Relaxed surfaces of Ti2MoIn (P4/mmm)

Miller indices refer to the conventional cell with roughly a = 3.3 Å, c = 6.5 Å. A slab's termination, or an adsorbate's site, needn't be the most stable one. Unless it was free, the lattice is the bulk crystal's, which may come from another functional.

A (110) slab (4 In, 4 Mo and 8 Ti atoms), relaxed in r2SCAN:
16
Lattice="4.6589 0 0 0 6.4087 0 0 0 21.6884" pbc="T T F"
In 0 3.204 7.148
Mo 0 0 7.438
Ti 2.329 1.389 7.451
Ti 2.329 5.02 7.451
Ti 0 1.412 9.621
Ti 0 4.997 9.621
Mo 2.329 0 9.695
In 2.329 3.204 9.724
Mo 0 0 11.993
In 0 3.204 11.964
Ti 2.329 1.412 12.067
Ti 2.329 4.997 12.067
Ti 0 1.389 14.237
Ti 0 5.02 14.237
Mo 2.329 0 14.25
In 2.329 3.204 14.541

A (110) slab with O added as an adsorbate (8 In, 8 Mo, 1 O and 16 Ti atoms), relaxed in r2SCAN with the first 16 atoms held:
33
Lattice="4.6589 6.4087 0 -4.6589 6.4087 0 0 0 21.6884" pbc="T T F"
In 0 3.204 5.898
In 0 9.613 5.898
Mo 0 0 6.188
Ti -2.329 5.02 6.201
Ti 2.329 5.02 6.201
Mo 0 6.409 6.188
Ti -2.329 7.797 6.201
Ti 2.329 7.797 6.201
Ti 0 1.412 8.371
Ti 0 4.997 8.371
Mo -2.329 6.409 8.445
Mo 2.329 6.409 8.445
Ti 0 7.821 8.371
Ti 0 11.405 8.371
In -2.329 3.204 8.474
In 2.329 3.204 8.474
Mo 0 0 10.745
In 0 3.194 10.697
Mo 0 6.409 10.747
In 0 9.624 10.696
Ti -2.332 5.004 10.826
Ti 2.332 5.004 10.826
Ti -2.333 7.813 10.827
Ti 2.333 7.813 10.827
Ti 0 1.391 12.999
Ti 0 4.942 13.009
Mo -2.4 6.407 13.017
Mo 2.4 6.407 13.017
Ti 0 7.877 13.007
Ti 0 11.426 12.998
In -2.329 3.205 13.313
In 2.329 3.205 13.313
O 0 6.41 14.133
